Relaxed surfaces of K2Na2VMo3O12 (Cc)

Miller indices refer to the conventional cell with roughly a = 13.1 Å, b = 13.9 Å, c = 7.5 Å, beta = 112.0°. A slab's termination, or an adsorbate's site, needn't be the most stable one. Unless it was free, the lattice is the bulk crystal's, which may come from another functional.

A (010) slab (8 K, 12 Mo, 8 Na, 48 O and 4 V atoms), relaxed in r2SCAN:
80
Lattice="7.2177 0 0 -2.5506 12.1247 0 0 0 29.5234" pbc="T T F"
K 4.554 12.052 7.775
O 5.961 3.935 7.919
O 1.922 8.05 7.983
K 0.383 5.978 8.255
O 2.94 10.548 9.022
O 5.665 1.453 9.227
Mo 2.454 8.907 9.414
Mo 5.747 3.179 9.474
O -1.174 10.988 9.631
O 2.216 1.533 9.844
O 3.836 8.074 10.141
O 4.21 3.828 10.198
O 0.077 3.552 10.35
Na -1.239 8.799 10.255
V 2.179 3.494 10.413
O 1.049 8.983 10.548
O 1.969 5.552 10.741
O -0.788 6.531 10.716
Mo 1.85 0.071 10.809
Na 2.916 12.038 11.046
Na 4.208 6.052 11.319
Mo 0.591 6.15 11.761
O 0.673 11.605 11.835
O 0.485 0.38 11.877
O 5.164 1.932 12.29
O 2.32 2.74 12.254
O -1.201 9.574 12.512
V 0.935 9.605 12.506
O 3.009 10.004 12.522
Na 0.071 2.625 12.629
O 1.038 7.554 12.769
O 0.209 4.935 12.953
Mo 3.888 2.785 13.144
Mo 4.437 9.234 13.304
O 4.307 4.472 13.372
O 4.231 7.504 13.399
K -0.807 12.061 14.469
O 0.919 9.923 14.558
O 3.625 1.965 14.686
K 2.339 5.971 14.658
O 0.016 1.965 14.836
K 5.947 5.971 14.864
O 4.528 9.922 14.964
K 2.802 12.061 15.053
O 0.699 4.472 16.15
O 0.622 7.504 16.122
Mo 0.828 9.234 16.217
Mo 0.279 2.785 16.378
O 3.818 4.935 16.569
O 4.647 7.554 16.753
Na 3.681 2.625 16.893
O 2.408 9.574 17.009
V 4.544 9.605 17.016
O -0.6 10.004 17
O 1.556 1.931 17.231
O 5.929 2.74 17.268
O 4.094 0.38 17.645
O 4.282 11.604 17.687
Mo 4.2 6.149 17.761
Na 0.599 6.052 18.203
Na -0.693 12.038 18.476
Mo 5.459 0.071 18.713
O 5.579 5.552 18.78
O 2.821 6.53 18.805
O 4.658 8.982 18.973
V 5.789 3.494 19.11
O 3.687 3.552 19.172
O 0.603 3.828 19.324
Na 2.37 8.799 19.266
O 0.228 8.073 19.381
O 5.826 1.533 19.678
O 2.435 10.988 19.891
Mo 2.139 3.179 20.048
Mo -1.155 8.907 20.107
O 2.057 1.454 20.295
O -0.668 10.548 20.499
K 3.992 5.978 21.267
O -1.686 8.05 21.539
O 2.353 3.935 21.603
K 0.945 12.051 21.747

A (010) slab (8 K, 12 Mo, 8 Na, 48 O and 4 V atoms), relaxed in r2SCAN:
80
Lattice="7.2177 0 0 -2.5506 12.1247 0 0 0 30.5509" pbc="T T F"
O 1.95 5.939 7.656
O -0.936 6.301 7.686
Na 4.137 5.856 8.336
Mo 0.531 6.224 8.623
O 2.306 2.064 9.347
O 5.187 1.758 9.589
O 0.806 7.745 9.6
Na 0.115 2.645 9.653
O 0.368 4.933 9.833
O -1.183 9.941 9.827
O 2.934 9.984 9.759
V 0.887 9.632 9.92
Mo 3.75 2.57 10.199
O 3.983 4.343 10.152
O 4.384 7.586 10.417
Mo 4.46 9.332 10.465
K 2.322 5.962 11.555
K 5.87 5.793 11.722
O 0.956 10.089 11.834
O 3.548 1.976 11.872
K 5.375 0.06 12.023
O 0.008 2.043 12.005
K 1.717 0.01 12.09
O 4.446 9.924 12.162
O 0.619 7.559 13.109
O 0.701 4.569 13.2
Mo 0.823 9.252 13.441
Mo 0.27 2.899 13.524
O 3.846 4.966 13.597
O 4.671 7.581 13.854
Na 3.708 2.689 13.99
O 2.399 9.56 14.247
V 4.51 9.604 14.158
O -0.643 10.03 14.163
O 1.543 2.054 14.415
O 5.944 2.914 14.435
O 4.071 0.414 14.723
O 4.305 11.644 14.692
Mo 4.209 6.157 14.823
Na 0.606 6.066 15.019
Na 1.882 0.003 15.534
Mo 5.484 0.094 15.731
O 2.796 6.476 15.831
O 5.581 5.581 15.862
O 0.268 8.116 16.139
O 4.669 8.977 16.119
O 3.674 3.497 16.307
V 5.785 3.542 16.396
O 0.632 3.968 16.39
Na 2.432 8.751 16.564
O 5.947 1.518 16.7
Mo -1.006 8.961 17.03
O 2.571 11.028 16.956
Mo 2.099 3.189 17.113
O 1.894 1.497 17.445
O -0.574 10.631 17.354
O 5.721 3.862 18.392
K 0.441 6.072 18.463
K 4.099 6.122 18.532
O -1.267 8.105 18.549
O 2.231 4.026 18.72
O 2.272 8.038 18.681
K 4.596 11.856 18.832
K 1.047 12.024 18.999
O 5.66 1.524 20.136
Mo 5.735 3.269 20.088
Mo 2.474 8.632 20.354
O 2.709 10.405 20.401
V 2.161 3.57 20.634
O 0.092 3.88 20.726
O -0.907 10.995 20.721
O 4.209 3.921 20.795
Na -1.161 8.707 20.901
O 2.078 1.682 20.953
O 3.911 7.82 20.964
O 1.03 8.128 21.208
Mo 1.806 0.161 21.93
Na 2.861 11.918 22.218
O 0.339 0.236 22.869
O 0.675 12.003 22.897

A (11-1) slab (8 K, 12 Mo, 8 Na, 48 O and 4 V atoms), relaxed in r2SCAN with the first 37 atoms held:
80
Lattice="9.4076 0 0 -2.227 10.0971 0 0 0 29.5802" pbc="T T F"
K 9.018 0.767 12.093
O 6.936 3.178 12.125
Mo 6.487 7.227 12.124
V -0.816 4.51 12.176
O 5.079 6.35 12.694
O 2.507 1.261 12.967
O 0.446 3.219 13.169
O 3.161 4.123 13.177
O 7.311 8.004 13.475
Mo 5.433 0.375 13.739
Mo 2.11 2.849 13.736
K 2.674 6.711 13.74
Na 5.507 4.238 13.792
Na -0.085 9.126 13.936
O 7.156 0.079 13.99
O 7.796 5.101 14.049
O 5.072 1.994 14.336
O 2.238 9.282 14.589
O 0.348 7.035 15.09
K 8.145 2.299 15.242
Na 6.084 8.618 15.312
O 0.686 0.05 15.524
O 2.058 2.87 15.531
Mo -0.923 5.918 15.509
O 4.427 7.105 15.71
O 5.275 4.388 16.161
Na 4.362 2.241 16.501
O -0.194 4.585 16.467
O 7.306 6.74 16.587
Mo 4.394 5.766 16.827
O 2.636 5.457 16.973
K 1.921 8.158 16.965
Mo 1.309 0.359 17.149
O 3.048 0.484 17.118
O 6.456 1.489 17.249
V 1.488 3.783 17.348
O 5.731 9.135 17.538
O 0.124 2.011 7.943
O 2.064 3.927 8.805
K -1.756 9.446 8.848
Na 8.01 5.271 9.134
O -0.168 7.172 9.187
Mo 0.891 2.755 9.307
O 6.24 3.966 9.392
O 7.044 1.203 9.969
O 1.654 1.367 10.217
O 2.517 7.502 10.208
Na 4.021 9.192 10.338
O -0.327 3.591 10.367
Mo 6.216 2.65 10.542
K 3.7 5.022 10.508
Mo 0.815 7.357 10.643
O 4.453 2.349 10.743
O 6.061 8.462 10.913
V 3.299 0.784 11.242
O 7.505 6.016 11.296
O 0.342 8.928 11.396
O 0.7 5.983 11.787
O 5.089 0.113 11.986
O 0.617 1.904 17.748
O 3.225 3.255 18.249
V 6.873 7.602 18.276
O -1.149 9.091 18.302
Mo 6.945 0.245 18.418
O 5.152 6.338 18.374
K 6.982 3.913 18.584
O 0.614 4.316 19.143
O 3.386 9.386 19.084
O 7.982 6.374 19.398
O 1.362 7.186 19.579
O 7.881 0.967 19.7
Mo 3.548 3.25 20.037
Mo 0.219 5.888 19.973
Na 3.585 6.972 19.994
Na 0.304 2.222 20.14
O 5.202 2.73 20.202
K 1.049 9.736 20.226
O 3.329 4.86 20.689
O 2.451 2.057 20.769
O 0.119 5.631 21.656

A (110) slab (8 K, 12 Mo, 8 Na, 48 O and 4 V atoms), relaxed in r2SCAN with the first 44 atoms held:
80
Lattice="7.2177 0 0 2.3336 9.1136 0 0 0 33.7171" pbc="T T F"
K 2.341 3.906 12.193
K 5.95 4.052 12.324
O 4.621 6.507 12.439
O 4.29 1.995 12.463
O 4.646 9.094 12.815
Na 0.07 0.19 13.338
Mo 3.822 0.661 13.503
O 7.458 8.591 13.601
Mo 4.191 6.363 14.172
O 7.899 4.004 14.253
O 3.787 4.671 14.298
Na 7.841 6.416 14.403
O 2.802 7.362 14.614
O 3.486 1.23 15.141
O 7.095 1.431 15.32
O 5.584 6.73 15.27
Mo 7.431 3.125 15.697
Na 3.679 3.342 16.147
O 5.922 3.886 16.295
O 7.866 6.033 16.833
K 4.005 9.065 16.756
K 7.614 9.088 16.777
O 1.516 3.163 16.884
O 3.678 5.721 17.14
V 5.789 5.769 17.154
Mo 2.096 6.072 17.916
O 4.077 2.298 18.222
O 5.785 7.506 18.263
O 2.176 7.77 18.499
O 5.896 4.556 18.821
O 6.859 1.719 18.925
Na 1.898 2.616 19.137
Mo 5.466 2.852 19.163
O 1.897 5.038 19.306
O 1.924 0.246 19.797
Mo 5.705 8.279 19.883
O 7.286 9.091 20.142
V 9.398 9.071 20.096
O 5.062 2.922 20.858
O 5.506 7.018 21.07
K 7.226 4.954 21.246
K 3.617 5.101 21.377
O 1.957 3.043 21.516
O 2.287 7.555 21.493
O 2.967 4.892 7.853
O 6.053 4.864 8.016
V 8.128 4.84 8.233
Mo 4.46 5.048 8.838
O 6.33 1.028 9.291
O 1.009 3.217 9.289
O 8.193 6.403 9.362
O 4.437 6.629 9.646
O 1.996 0.556 9.948
Na 4.21 1.42 10.035
Mo 0.55 1.648 10.037
O 4.359 3.829 10.102
Mo 8.06 7.259 10.907
O 6.577 8.272 10.869
V 4.498 7.997 11.058
O 2.397 8.1 11.256
O 7.478 2.016 11.733
O 7.87 5.983 12.091
O 7.231 1.008 21.921
Na 5.015 1.213 22.311
O 2.892 0.499 22.537
Mo 1.566 1.671 22.523
Na 5.456 7.389 23.265
Mo 1.94 7.497 23.251
O 1.71 5.782 23.543
O 5.351 5.148 23.618
O 7.675 8.356 23.779
O 1.399 2.219 24.207
O 3.31 8.117 24.215
O 4.893 2.34 24.332
Mo 5.116 4 24.956
K 3.233 0.591 25.233
Na 1.504 4.31 25.236
K 6.786 1.038 25.565
O 3.695 4.394 25.902
O 6.561 3.916 25.969

A (110) slab (8 K, 12 Mo, 8 Na, 48 O and 4 V atoms), relaxed in r2SCAN with the first 44 atoms held:
80
Lattice="7.2177 0 0 2.3336 9.1136 0 0 0 33.7171" pbc="T T F"
K 2.341 3.906 12.193
K 5.95 4.052 12.324
O 4.621 6.507 12.439
O 4.29 1.995 12.463
O 4.646 9.094 12.815
Na 0.07 0.19 13.338
Mo 3.822 0.661 13.503
O 7.458 8.591 13.601
Mo 4.191 6.363 14.172
O 7.899 4.004 14.253
O 3.787 4.671 14.298
Na 7.841 6.416 14.403
O 2.802 7.362 14.614
O 3.486 1.23 15.141
O 7.095 1.431 15.32
O 5.584 6.73 15.27
Mo 7.431 3.125 15.697
Na 3.679 3.342 16.147
O 5.922 3.886 16.295
O 7.866 6.033 16.833
K 4.005 9.065 16.756
K 7.614 9.088 16.777
O 1.516 3.163 16.884
O 3.678 5.721 17.14
V 5.789 5.769 17.154
Mo 2.096 6.072 17.916
O 4.077 2.298 18.222
O 5.785 7.506 18.263
O 2.176 7.77 18.499
O 5.896 4.556 18.821
O 6.859 1.719 18.925
Na 1.898 2.616 19.137
Mo 5.466 2.852 19.163
O 1.897 5.038 19.306
O 1.924 0.246 19.797
Mo 5.705 8.279 19.883
O 7.286 9.091 20.142
V 9.398 9.071 20.096
O 5.062 2.922 20.858
O 5.506 7.018 21.07
K 7.226 4.954 21.246
K 3.617 5.101 21.377
O 1.957 3.043 21.516
O 2.287 7.555 21.493
O 2.967 4.894 7.852
O 6.056 4.867 8.018
V 8.13 4.842 8.231
Mo 4.461 5.05 8.837
O 6.331 1.028 9.288
O 1.011 3.218 9.283
O 8.195 6.406 9.358
O 4.438 6.63 9.646
O 1.997 0.556 9.946
Na 4.212 1.421 10.037
Mo 0.552 1.649 10.033
O 4.36 3.83 10.1
Mo 8.061 7.26 10.905
O 6.577 8.272 10.867
V 4.5 7.998 11.058
O 2.397 8.102 11.254
O 7.48 2.018 11.728
O 7.871 5.984 12.088
O 7.224 1.009 21.921
Na 5.01 1.211 22.304
O 2.895 0.483 22.526
Mo 1.571 1.663 22.516
Na 5.446 7.383 23.257
Mo 1.929 7.503 23.254
O 1.672 5.784 23.538
O 5.324 5.156 23.666
O 7.667 8.367 23.816
O 1.421 2.207 24.211
O 3.309 8.119 24.225
O 4.866 2.346 24.343
Mo 5.095 3.995 24.989
K 3.229 0.558 25.183
Na 1.496 4.296 25.203
K 6.778 1.035 25.482
O 6.55 3.892 25.993
O 3.679 4.379 25.953

A (20-1) slab (8 K, 12 Mo, 8 Na, 48 O and 4 V atoms), relaxed in r2SCAN with the first 33 atoms held:
80
Lattice="10.3398 0 0 1.3832 10.2469 0 0 0 27.79" pbc="T T F"
O 8.536 2.025 11.652
Mo 4.274 1.772 11.828
O 11.128 6.253 11.844
V 1.67 4.396 12.124
O 10.581 9.07 12.19
K 0.812 0.731 12.297
O 2.815 2.695 12.326
Mo 8.703 3.553 12.524
Na 4.657 8.383 12.47
Na 7.427 0.258 12.75
Mo 11.241 7.635 12.981
O 10.36 3.666 13.248
O 5.329 1.662 13.277
O 5.05 6.175 13.401
O 2.559 7.997 13.456
O 7.404 3.805 13.731
K 7.682 6.584 13.796
O 2.396 5.053 14.002
O 7.69 9.21 14.255
O 10.287 7.205 14.389
O 4.853 9.678 14.463
Mo 4.033 5.488 14.638
O 8.007 1.435 14.654
V 6.285 2.556 14.934
O 0.385 0.515 15
K 2.538 2.197 15.107
O 4.752 3.919 15.136
Na 10.635 4.984 15.281
Mo 6.39 9.64 15.335
Na 2.954 8.816 15.56
Mo 9.391 1.362 15.792
O 5.341 1.02 16.058
O 4.064 6.549 16.087
O 1.407 2.983 7.772
O 4.246 6.215 8.618
O 9.227 2.054 8.697
O 1.4 6.594 8.885
O 5.954 8.995 8.94
Mo 0.569 2.365 9.118
O 8.516 7.569 9.283
K 10.769 9.194 9.365
O 1.288 0.748 9.607
V 4.246 9.746 9.615
Na 7.236 1.879 9.721
Mo 2.95 6.525 9.7
Na 9.876 5.729 9.847
Mo 7.306 8.578 10.051
O 3.253 8.218 10.37
O 5.132 2.58 10.541
O 0.687 3.545 10.501
O 8.133 10.073 10.536
K 5.806 5.202 10.759
O 3.109 5.275 10.991
O 3.6 0.168 11.305
O 8.413 4.864 11.4
O 6.666 7.729 11.46
O 9.986 2.952 16.228
O 8.611 5.659 16.264
K 9.352 8.197 16.547
O 6.559 8.331 16.556
O 6.95 3.234 16.758
O 1.591 8.028 17.243
O 8.819 0.534 17.273
Mo 7.691 4.741 17.443
O 1.638 5.082 17.401
V 5.105 7.384 17.588
O 4.378 9.33 17.658
O 2.283 1.958 17.768
Na 6.615 1.289 17.944
K 4.249 3.944 17.961
O 6.312 5.772 17.967
Mo 1.968 6.619 18.248
Na 10.796 3.411 18.31
Mo 3.013 0.599 18.657
O 8.679 4.26 18.795
O 3.673 6.619 18.825
O 4.651 1.088 19.099
K 11.404 9.549 19.539
O 0.931 6.799 19.629
O 2.015 0.328 20.057
